Relaxed structures from a DFT study of butanal adsorbed on bare W(110)

They can include metastable forms and reference structures, such as a clean host or a free molecule. Learned potentials proposed many of the starting structures, and made any amorphous part.

A slab (C4H8OW64), relaxed in r2SCAN+rVV10 with the first 32 atoms held:
77
Lattice="10.9511 0 0 -3.6504 10.3248 0 0 0 28" pbc="T T F"
W 0.913 1.291 5
W 3.65 1.291 5
W 6.388 1.291 5
W 9.126 1.291 5
W 0 3.872 5
W 2.738 3.872 5
W 5.476 3.872 5
W 8.213 3.872 5
W -0.913 6.453 5
W 1.825 6.453 5
W 4.563 6.453 5
W 7.301 6.453 5
W -1.825 9.034 5
W 0.913 9.034 5
W 3.65 9.034 5
W 6.388 9.034 5
W 0 0 7.235
W 2.738 0 7.235
W 5.476 0 7.235
W 8.213 0 7.235
W -0.913 2.581 7.235
W 1.825 2.581 7.235
W 4.563 2.581 7.235
W 7.301 2.581 7.235
W -1.825 5.162 7.235
W 0.913 5.162 7.235
W 3.65 5.162 7.235
W 6.388 5.162 7.235
W -2.738 7.744 7.235
W 0 7.744 7.235
W 2.738 7.744 7.235
W 5.476 7.744 7.235
W 3.628 1.271 9.448
W 7.321 6.473 9.448
W 0.903 1.292 9.479
W 6.38 1.296 9.475
W 9.108 1.306 9.486
W 0.003 3.871 9.482
W 2.745 3.871 9.494
W 5.484 3.873 9.492
W 8.205 3.881 9.491
W -0.903 6.449 9.482
W 1.841 6.439 9.487
W 4.573 6.444 9.491
W -1.823 9.035 9.482
W 0.915 9.024 9.476
W 3.652 9.034 9.472
W 6.388 9.044 9.474
W 8.186 0.013 11.632
W 10.946 0.009 11.645
W 4.514 2.484 11.617
W -0.917 2.592 11.636
W 1.811 2.576 11.644
W -1.815 5.177 11.632
W 0.947 5.155 11.65
W -2.732 7.747 11.63
W 0.009 7.734 11.648
W 2.774 7.724 11.644
W 5.488 7.793 11.619
W -0.926 10.314 11.63
W 1.823 10.281 11.62
W 3.678 5.176 11.728
W 6.439 5.247 11.663
W 7.248 2.606 11.753
C 5.673 3.348 13.335
O 5.251 4.723 13.282
H 7.773 2.644 13.718
H 4.747 2.764 13.67
C 6.814 3.005 14.27
H 7.522 5.015 14.532
H 6.549 2.12 14.854
H 9.379 3.501 15.235
C 7.313 4.14 15.156
H 6.504 4.427 15.834
C 8.563 3.74 15.924
H 8.385 2.863 16.551
H 8.902 4.553 16.567

A slab (C4H8OW64), relaxed in r2SCAN+rVV10 with the first 32 atoms held:
77
Lattice="10.9511 0 0 -3.6504 10.3248 0 0 0 28" pbc="T T F"
W 0.913 1.291 5
W 3.65 1.291 5
W 6.388 1.291 5
W 9.126 1.291 5
W 0 3.872 5
W 2.738 3.872 5
W 5.476 3.872 5
W 8.213 3.872 5
W -0.913 6.453 5
W 1.825 6.453 5
W 4.563 6.453 5
W 7.301 6.453 5
W -1.825 9.034 5
W 0.913 9.034 5
W 3.65 9.034 5
W 6.388 9.034 5
W 0 0 7.235
W 2.738 0 7.235
W 5.476 0 7.235
W 8.213 0 7.235
W -0.913 2.581 7.235
W 1.825 2.581 7.235
W 4.563 2.581 7.235
W 7.301 2.581 7.235
W -1.825 5.162 7.235
W 0.913 5.162 7.235
W 3.65 5.162 7.235
W 6.388 5.162 7.235
W -2.738 7.744 7.235
W 0 7.744 7.235
W 2.738 7.744 7.235
W 5.476 7.744 7.235
W 0.906 1.289 9.479
W 3.646 1.269 9.46
W 6.38 1.293 9.489
W 9.111 1.297 9.482
W -0.001 3.872 9.47
W 2.748 3.865 9.493
W 5.471 3.867 9.489
W 8.206 3.873 9.48
W 1.84 6.445 9.481
W 4.566 6.448 9.494
W -0.905 6.454 9.475
W 7.311 6.476 9.45
W -1.825 9.034 9.482
W 0.917 9.027 9.479
W 3.65 9.033 9.48
W 6.385 9.041 9.481
W 2.741 0 11.633
W 8.199 0.014 11.641
W 1.782 2.556 11.617
W 10 2.597 11.637
W 0.936 5.135 11.639
W -1.799 5.168 11.624
W 6.455 5.219 11.634
W 0.01 7.74 11.639
W 2.755 7.721 11.645
W -2.733 7.758 11.63
W 5.474 7.754 11.641
W 1.824 10.321 11.641
W 7.294 10.323 11.645
W 4.531 2.527 11.69
W 7.257 2.613 11.705
W 3.633 5.147 11.719
O 4.504 3.851 13.278
C 5.953 3.807 13.37
H 6.244 4.928 13.565
H 7.456 2.859 14.586
H 5.839 2.183 14.737
C 6.392 3.123 14.657
H 6.747 4.907 15.806
C 6.154 3.99 15.895
H 5.103 4.293 15.911
H 7.566 2.954 17.172
C 6.516 3.256 17.177
H 5.911 2.354 17.294
H 6.352 3.885 18.052

A slab (C4H8OW64), relaxed in rev-vdW-DF2 with the first 32 atoms held:
77
Lattice="10.9873 0 0 -3.6624 10.3589 0 0 0 28.0924" pbc="T T F"
W 0.916 1.295 5.016
W 3.662 1.295 5.016
W 6.409 1.295 5.016
W 9.156 1.295 5.016
W 0 3.885 5.016
W 2.747 3.885 5.016
W 5.494 3.885 5.016
W 8.24 3.885 5.016
W -0.916 6.474 5.016
W 1.831 6.474 5.016
W 4.578 6.474 5.016
W 7.325 6.474 5.016
W -1.831 9.064 5.016
W 0.916 9.064 5.016
W 3.662 9.064 5.016
W 6.409 9.064 5.016
W 0 0 7.259
W 2.747 0 7.259
W 5.494 0 7.259
W 8.24 0 7.259
W -0.916 2.59 7.259
W 1.831 2.59 7.259
W 4.578 2.59 7.259
W 7.325 2.59 7.259
W -1.831 5.179 7.259
W 0.916 5.179 7.259
W 3.662 5.179 7.259
W 6.409 5.179 7.259
W -2.747 7.77 7.259
W 0 7.77 7.259
W 2.747 7.77 7.259
W 5.494 7.77 7.259
W 0.915 1.293 9.51
W 3.67 1.287 9.509
W 6.41 1.292 9.51
W 9.151 1.304 9.506
W -0.01 3.882 9.502
W 2.735 3.856 9.476
W 5.482 3.889 9.519
W 8.219 3.897 9.513
W -0.914 6.474 9.5
W 1.843 6.467 9.52
W 4.578 6.466 9.519
W 7.315 6.48 9.504
W -1.821 9.064 9.503
W 0.935 9.053 9.515
W 3.665 9.059 9.52
W 6.421 9.095 9.472
W 5.566 7.854 11.64
W 0.006 0.019 11.663
W 8.242 0.019 11.676
W 1.829 2.581 11.665
W 4.567 2.574 11.667
W 7.312 2.593 11.667
W 10.061 2.594 11.677
W 0.872 5.149 11.654
W 3.602 5.099 11.696
W 9.132 5.202 11.666
W 0.029 7.74 11.68
W -2.704 7.787 11.656
W 1.852 10.328 11.682
W -0.903 10.352 11.679
W 6.369 5.223 11.78
W 2.743 7.738 11.759
O 3.703 6.405 13.322
C 5.151 6.486 13.372
H 5.382 7.563 13.711
H 6.48 4.72 13.785
C 5.86 5.545 14.324
H 7.443 6.951 14.707
H 5.108 4.933 14.851
H 8.371 4.689 15.255
C 6.836 6.23 15.283
C 7.752 5.234 15.987
H 6.251 6.812 16.015
H 7.174 4.491 16.558
H 8.43 5.745 16.683

A slab (C4H8OW64), relaxed in vdW-DF2 with the first 32 atoms held:
77
Lattice="11.2424 0 0 -3.7475 10.5994 0 0 0 28.7448" pbc="T T F"
W 0.937 1.325 5.133
W 3.747 1.325 5.133
W 6.558 1.325 5.133
W 9.369 1.325 5.133
W 0 3.975 5.133
W 2.811 3.975 5.133
W 5.622 3.975 5.133
W 8.431 3.975 5.133
W -0.937 6.625 5.133
W 1.873 6.625 5.133
W 4.684 6.625 5.133
W 7.495 6.625 5.133
W -1.874 9.274 5.133
W 0.937 9.274 5.133
W 3.747 9.274 5.133
W 6.558 9.274 5.133
W 0 0 7.428
W 2.811 0 7.428
W 5.622 0 7.428
W 8.431 0 7.428
W -0.937 2.65 7.428
W 1.873 2.65 7.428
W 4.684 2.65 7.428
W 7.495 2.65 7.428
W -1.874 5.299 7.428
W 0.937 5.299 7.428
W 3.747 5.299 7.428
W 6.558 5.299 7.428
W -2.811 7.95 7.428
W 0 7.95 7.428
W 2.811 7.95 7.428
W 5.622 7.95 7.428
W 0.94 1.329 9.733
W 3.751 1.321 9.731
W 6.558 1.321 9.725
W 9.368 1.325 9.728
W 0.001 3.974 9.732
W 2.815 3.961 9.719
W 5.616 3.974 9.736
W 8.429 3.977 9.723
W -0.934 6.628 9.72
W 1.881 6.621 9.743
W 7.484 6.632 9.733
W -1.869 9.272 9.727
W 0.941 9.274 9.719
W 3.762 9.259 9.748
W 6.574 9.287 9.699
W 4.683 6.62 9.753
W 0.006 0 11.933
W 8.442 0.008 11.937
W 1.881 2.646 11.948
W 7.495 2.635 11.949
W 6.621 5.24 11.948
W -1.869 5.305 11.949
W 0.907 5.277 11.929
W 0.012 7.937 11.947
W 8.426 7.953 11.938
W -0.927 10.593 11.947
W 1.885 10.585 11.948
W -0.931 2.64 11.95
W 4.673 2.658 11.95
W 3.768 5.257 12.003
W 2.726 7.983 11.983
W 5.688 7.982 12.072
O 3.825 6.865 13.462
C 5.058 7.462 14.146
H 6.125 5.584 14.424
H 4.668 8.286 14.746
C 5.746 6.431 15.029
H 7.615 7.524 15.122
H 5.017 5.988 15.724
C 6.927 7.032 15.82
H 8.113 5.207 15.965
H 6.55 7.814 16.489
C 7.691 5.967 16.628
H 8.513 6.417 17.189
H 7.032 5.463 17.341
